Relaxed point defects in HgCd4Se5 (P3m1)

Each is one defect in a periodic cell, named by the atoms that it adds and removes. Nearby atoms may have rearranged, and its site needn't be the most stable one. Unless it was free, the lattice is the bulk crystal's, which may come from another functional.

Na in place of one Cd atom (Cd31Hg8NaSe40, charge -1), relaxed in r2SCAN+rVV10:
80
Lattice="8.6448 0 0 4.3224 7.4867 0 0 0 35.2704" pbc="T T T"
Hg 4.334 0.106 0.145
Hg 8.729 0.204 0.131
Hg 6.873 3.888 0.061
Se 10.735 3.709 2.457
Se 6.379 3.61 2.601
Se 8.515 0.039 2.703
Se 8.506 7.38 2.739
Cd 4.157 2.462 3.397
Cd 6.227 6.064 3.417
Cd 10.755 6.114 3.418
Na 8.618 2.568 3.679
Se 4.318 2.596 6.095
Se 10.886 6.221 6.114
Se 6.559 6.258 6.107
Se 8.637 2.529 6.392
Hg 4.514 0.14 6.92
Hg 0.165 0.035 7.039
Hg 2.2 3.798 7.125
Hg 6.532 3.868 7.133
Se 8.568 7.439 9.649
Se 6.373 3.712 9.808
Se 10.753 3.714 9.805
Se 12.888 7.414 9.751
Cd 8.549 2.426 10.519
Cd 4.221 2.385 10.615
Cd 6.409 6.209 10.599
Cd 10.687 6.209 10.6
Se 8.67 2.547 13.21
Se 4.343 2.531 13.274
Se 6.506 6.292 13.262
Se 10.818 6.299 13.264
Cd 4.355 0.058 14.141
Cd 8.682 0.083 14.096
Cd 6.536 3.802 14.089
Cd 10.84 3.81 14.092
Se 6.442 3.725 16.748
Se 10.759 3.728 16.751
Se 8.601 7.468 16.788
Se 12.923 7.474 16.753
Cd 4.259 2.472 17.622
Cd 8.582 2.464 17.627
Cd 6.414 6.201 17.624
Cd 10.752 6.202 17.63
Se 4.359 2.543 20.265
Se 8.681 2.538 20.268
Se 6.518 6.279 20.268
Se 10.845 6.282 20.272
Cd 4.377 0.062 21.142
Cd 0.059 0.061 21.153
Cd 2.217 3.803 21.152
Cd 6.541 3.801 21.153
Se 6.448 3.701 23.781
Se 10.77 3.704 23.781
Se 8.606 7.45 23.775
Se 12.93 7.45 23.782
Cd 4.265 2.44 24.679
Cd 8.589 2.44 24.682
Cd 6.426 6.181 24.671
Cd 10.746 6.183 24.672
Se 4.368 2.523 27.298
Se 8.694 2.522 27.3
Se 6.524 6.254 27.289
Se 10.854 6.262 27.291
Cd 0.071 0.043 28.204
Cd 4.385 0.039 28.185
Cd 2.232 3.79 28.22
Cd 6.556 3.783 28.219
Se 6.396 3.658 30.821
Se 10.716 3.668 30.824
Se 8.565 7.383 30.791
Se 12.908 7.408 30.812
Cd 4.19 2.363 31.711
Cd 10.716 6.15 31.725
Cd 8.512 2.382 31.769
Cd 6.388 6.127 31.758
Se 4.576 2.475 34.289
Se 8.908 2.595 34.327
Se 10.819 6.419 34.32
Se 6.473 6.309 34.362
Hg 2.71 4.029 35.205

Na in place of one Cd atom (Cd31Hg8NaSe40, charge +1), loosely relaxed in r2SCAN+rVV10:
80
Lattice="8.6448 0 0 4.3224 7.4867 0 0 0 35.2704" pbc="T T T"
Hg 4.47 0.004 0.19
Hg 6.056 3.827 0.365
Na 8.72 2.819 1.979
Se 10.955 4.231 2.464
Se 4.01 0.072 2.743
Se 6.351 3.867 2.936
Cd 4.06 2.612 3.493
Se 8.302 0.616 3.631
Cd 6.082 6.361 3.708
Cd 10.473 6.384 3.818
Se 8.874 1.683 5.693
Se 4.502 2.135 6.098
Se 6.311 5.958 6.326
Se 10.507 5.904 6.395
Hg 7.009 3.433 6.499
Hg 2.839 3.645 7.267
Hg 8.384 7.313 7.35
Hg 12.629 7.198 7.395
Se 6.525 3.398 9.373
Se 2.17 3.448 9.777
Se 4.341 7.194 9.929
Se 8.602 7.248 9.925
Cd 4.412 2.304 10.649
Cd 8.518 2.27 10.646
Cd 6.491 5.731 10.597
Cd 10.755 5.919 10.7
Se 8.735 2.38 13.245
Se 6.548 6.062 13.209
Se 4.44 2.379 13.264
Se 10.871 6.118 13.302
Cd 4.438 7.377 14.129
Cd 8.698 7.373 14.129
Cd 2.287 3.629 14.151
Cd 6.607 3.628 14.214
Se 2.156 3.599 16.769
Se 6.48 3.601 16.817
Se 4.317 7.347 16.753
Se 8.62 7.352 16.754
Cd 10.769 6.09 17.627
Cd 4.289 2.334 17.671
Cd 8.63 2.329 17.665
Cd 6.45 6.093 17.669
Se 4.38 2.493 20.296
Se 8.711 2.495 20.289
Se 6.543 6.239 20.294
Se 10.864 6.248 20.259
Cd 0.074 0.016 21.157
Cd 4.405 0.011 21.168
Cd 2.241 3.777 21.152
Cd 6.566 3.756 21.159
Se 4.284 0.006 23.811
Se 8.599 0.014 23.798
Se 6.445 3.752 23.804
Se 10.754 3.773 23.795
Cd 4.249 2.499 24.633
Cd 8.591 2.491 24.662
Cd 6.415 6.237 24.655
Cd 10.753 6.244 24.686
Se 8.668 2.644 27.316
Se 4.305 2.661 27.285
Se 6.474 6.397 27.307
Se 10.829 6.404 27.338
Cd 4.339 0.181 28.109
Cd 6.502 3.902 28.091
Cd 8.68 0.184 28.215
Cd 10.828 3.925 28.188
Se 4.188 0.155 30.774
Se 6.354 3.838 30.754
Se 8.573 0.173 30.891
Se 10.726 3.912 30.857
Cd 6.392 6.294 31.6
Cd 10.64 6.407 31.646
Cd 4.214 2.608 31.697
Cd 8.513 2.694 31.662
Se 6.62 6.195 34.313
Se 10.985 6.921 34.251
Se 4.153 2.526 34.363
Se 8.547 3.171 34.351
Hg 0.854 0.807 34.454
Hg 2.663 4.546 35.086

Na in place of one Cd atom (Cd71Hg18NaSe90, atomic moments summing to 0.7 μB), relaxed in r2SCAN+rVV10:
180
Lattice="12.9673 0 0 6.4836 11.23 0 0 0 35.2704" pbc="T T T"
Hg 4.328 0.022 0.023
Hg 8.664 0.029 0.014
Hg 2.37 3.871 0.019
Hg 12.982 7.498 0.031
Hg 13.019 0.104 0.068
Hg 10.917 3.767 0.071
Se 2.167 3.739 2.609
Se 6.43 3.713 2.641
Se 17.238 7.446 2.637
Se 8.601 7.451 2.638
Se 6.415 11.106 2.65
Se 10.681 3.719 2.654
Se 12.915 7.432 2.681
Se 10.745 11.203 2.677
Se 15.063 11.185 2.67
Na 12.914 2.444 3.484
Cd 4.255 2.486 3.507
Cd 8.568 2.46 3.51
Cd 6.433 6.205 3.497
Cd 10.723 6.166 3.504
Cd 15.095 6.171 3.508
Cd 8.562 9.93 3.509
Cd 12.892 9.928 3.519
Cd 17.23 9.921 3.51
Se 4.318 2.529 6.167
Se 8.677 2.529 6.169
Se 12.991 2.531 6.22
Se 10.81 6.239 6.167
Se 15.152 6.235 6.167
Se 6.493 6.253 6.157
Se 8.636 10 6.169
Se 12.977 9.998 6.173
Se 17.321 10.011 6.168
Hg 13.006 7.501 7.049
Hg 4.341 0.044 7.053
Hg 8.694 0.048 7.058
Hg 13.017 0.099 7.125
Hg 6.525 3.766 7.068
Hg 10.898 3.77 7.143
Hg 15.129 3.761 7.147
Hg 4.358 7.536 7.068
Hg 8.687 7.524 7.079
Se 6.424 3.702 9.736
Se 8.584 7.445 9.743
Se 12.907 7.441 9.725
Se 17.232 7.447 9.736
Se 10.742 11.188 9.728
Se 15.067 11.187 9.73
Se 10.734 3.707 9.791
Se 15.086 3.713 9.799
Se 19.39 11.178 9.779
Cd 4.274 2.436 10.621
Cd 8.564 2.437 10.617
Cd 12.906 2.45 10.602
Cd 6.415 6.191 10.603
Cd 10.741 6.208 10.619
Cd 15.062 6.217 10.622
Cd 8.588 9.931 10.616
Cd 12.897 9.932 10.584
Cd 17.211 9.932 10.614
Se 12.951 9.973 13.241
Se 4.312 2.482 13.27
Se 8.626 2.483 13.267
Se 12.954 2.488 13.259
Se 6.468 6.229 13.255
Se 10.791 6.235 13.268
Se 15.113 6.237 13.27
Se 8.633 9.972 13.266
Se 17.271 9.973 13.264
Cd 6.474 3.742 14.134
Cd 10.797 3.738 14.119
Cd 15.119 3.739 14.122
Cd 8.63 7.48 14.132
Cd 12.956 7.491 14.133
Cd 17.285 7.482 14.132
Cd 10.802 11.218 14.132
Cd 15.11 11.22 14.13
Cd 19.44 11.227 14.121
Se 6.461 3.731 16.778
Se 10.784 3.728 16.767
Se 15.107 3.728 16.77
Se 8.621 7.471 16.776
Se 12.945 7.474 16.777
Se 17.269 7.471 16.777
Se 10.786 11.213 16.777
Se 15.103 11.213 16.775
Se 19.428 11.215 16.768
Cd 4.295 2.478 17.641
Cd 8.621 2.477 17.638
Cd 12.941 2.478 17.637
Cd 6.458 6.221 17.649
Cd 10.78 6.218 17.639
Cd 15.103 6.219 17.64
Cd 8.617 9.965 17.64
Cd 17.265 9.965 17.639
Cd 12.941 9.964 17.652
Se 4.322 2.497 20.284
Se 8.645 2.497 20.282
Se 12.968 2.497 20.281
Se 6.483 6.24 20.292
Se 10.805 6.238 20.282
Se 15.128 6.239 20.284
Se 8.643 9.983 20.283
Se 12.966 9.982 20.293
Se 17.29 9.983 20.283
Cd 0.004 0.006 21.156
Cd 4.323 0.006 21.159
Cd 8.651 0.006 21.155
Cd 2.165 3.748 21.159
Cd 6.488 3.745 21.159
Cd 10.811 3.747 21.156
Cd 8.651 7.492 21.157
Cd 12.971 7.487 21.159
Cd 17.292 7.493 21.159
Se 6.469 3.73 23.801
Se 10.792 3.731 23.799
Se 15.115 3.733 23.801
Se 8.631 7.476 23.8
Se 12.951 7.471 23.801
Se 17.273 7.477 23.802
Se 10.787 11.219 23.802
Se 15.114 11.219 23.798
Se 19.436 11.219 23.799
Cd 4.304 2.481 24.678
Cd 8.628 2.48 24.675
Cd 12.95 2.481 24.673
Cd 6.466 6.225 24.669
Cd 10.785 6.222 24.678
Cd 15.11 6.224 24.678
Cd 8.623 9.967 24.677
Cd 12.947 9.966 24.663
Cd 17.271 9.97 24.675
Se 4.326 2.496 27.319
Se 8.652 2.496 27.316
Se 12.975 2.5 27.313
Se 6.485 6.24 27.31
Se 10.804 6.237 27.318
Se 15.131 6.242 27.318
Se 8.642 9.981 27.317
Se 12.966 9.981 27.304
Se 17.292 9.989 27.317
Cd 0.007 0.012 28.193
Cd 4.328 -0.001 28.182
Cd 8.644 0.002 28.182
Cd 6.495 3.749 28.183
Cd 10.819 3.744 28.194
Cd 2.172 3.75 28.194
Cd 4.332 7.495 28.183
Cd 8.648 7.489 28.193
Cd 12.969 7.493 28.182
Se 6.469 3.734 30.823
Se 10.79 3.721 30.831
Se 15.106 3.727 30.833
Se 8.626 7.471 30.832
Se 12.944 7.476 30.821
Se 17.279 7.475 30.823
Se 10.789 11.208 30.822
Se 15.094 11.207 30.822
Se 19.429 11.222 30.831
Cd 4.301 2.472 31.68
Cd 8.618 2.468 31.691
Cd 12.94 2.475 31.734
Cd 6.463 6.22 31.714
Cd 10.786 6.216 31.694
Cd 15.105 6.225 31.679
Cd 8.62 9.966 31.695
Cd 12.936 9.958 31.722
Cd 17.257 9.967 31.688
Se 4.405 2.491 34.323
Se 8.725 2.503 34.334
Se 10.826 6.24 34.336
Se 15.156 6.319 34.322
Se 8.646 10.012 34.336
Se 17.321 10.06 34.332
Se 13.075 2.566 34.367
Se 6.498 6.258 34.359
Se 12.969 9.988 34.369
Hg 6.6 3.761 35.255
Hg 8.699 7.531 35.253
Hg 17.345 7.597 35.252

One interstitial Cu atom (Cd32CuHg8Se40), relaxed in r2SCAN+rVV10 with the lattice free:
81
Lattice="-4.336 -7.5071 -0.0223 -8.672 0 0 0 -0.105 -35.3383" pbc="T T T"
Se -4.329 -7.564 -32.87
Se -10.797 -3.961 -32.72
Se -6.533 -3.961 -32.72
Se -4.329 -0.348 -32.672
Cd -8.665 -5.33 -32.014
Cd -6.655 -1.452 -31.918
Cd -2.003 -1.452 -31.918
Cd -4.329 -5.137 -31.844
Se -8.665 -5.245 -29.279
Se -6.916 -1.353 -29.251
Se -1.742 -1.353 -29.251
Se -4.329 -4.756 -29.2
Hg -4.329 -1.264 -29.182
Hg -10.632 -3.829 -28.232
Hg -6.699 -3.829 -28.232
Hg -4.329 -7.116 -28.133
Cu -8.665 -6.683 -27.553
Se -10.8 -3.792 -25.586
Se -6.53 -3.792 -25.586
Se -4.329 -7.46 -25.527
Se -4.329 -0.077 -25.474
Cd -4.329 -4.954 -24.665
Cd -6.547 -1.303 -24.704
Cd -2.111 -1.303 -24.704
Cd -8.665 -5.068 -24.632
Se -6.503 -1.261 -22.058
Se -2.156 -1.261 -22.058
Se -8.665 -5.009 -22.007
Se -4.329 -4.991 -22.034
Cd -8.665 -7.532 -21.192
Cd -4.329 -7.511 -21.195
Cd -6.497 -3.749 -21.147
Cd -2.161 -3.749 -21.147
Se -4.329 -7.525 -18.551
Se -8.665 -7.535 -18.548
Se -6.498 -3.771 -18.512
Se -2.16 -3.771 -18.512
Cd -8.665 -5.038 -17.663
Cd -4.329 -5.03 -17.659
Cd -6.5 -1.267 -17.646
Cd -2.158 -1.267 -17.646
Se -8.665 -5.035 -15.017
Se -4.329 -5.033 -15.016
Se -6.499 -1.277 -15.003
Se -2.16 -1.277 -15.003
Cd -8.665 -7.539 -14.156
Cd -4.329 -7.536 -14.154
Cd -10.832 -3.784 -14.149
Cd -6.498 -3.784 -14.149
Se -10.834 -3.794 -11.501
Se -6.496 -3.794 -11.501
Se -8.665 -0.039 -11.486
Se -4.329 -0.044 -11.487
Cd -8.665 -5.049 -10.649
Cd -4.329 -5.046 -10.637
Cd -6.499 -1.295 -10.63
Cd -2.159 -1.295 -10.63
Se -8.665 -5.058 -8
Se -4.329 -5.052 -7.987
Se -6.501 -1.298 -7.981
Se -2.157 -1.298 -7.981
Cd -10.827 -3.804 -7.136
Cd -6.503 -3.804 -7.136
Cd -4.329 -0.055 -7.124
Cd -8.665 -0.049 -7.106
Se -10.818 -3.814 -4.484
Se -6.512 -3.814 -4.484
Se -8.665 -0.057 -4.453
Se -4.329 -0.07 -4.471
Cd -4.329 -5.049 -3.657
Cd -8.665 -5.084 -3.62
Cd -6.494 -1.319 -3.611
Cd -2.165 -1.319 -3.611
Se -8.665 -5.124 -0.957
Se -4.329 -4.983 -1
Se -6.502 -1.328 -0.953
Se -2.156 -1.328 -0.953
Hg -4.329 -7.497 -0.258
Hg -10.795 -3.831 -0.066
Hg -6.536 -3.831 -0.066
Hg -4.329 -0.116 -0.024
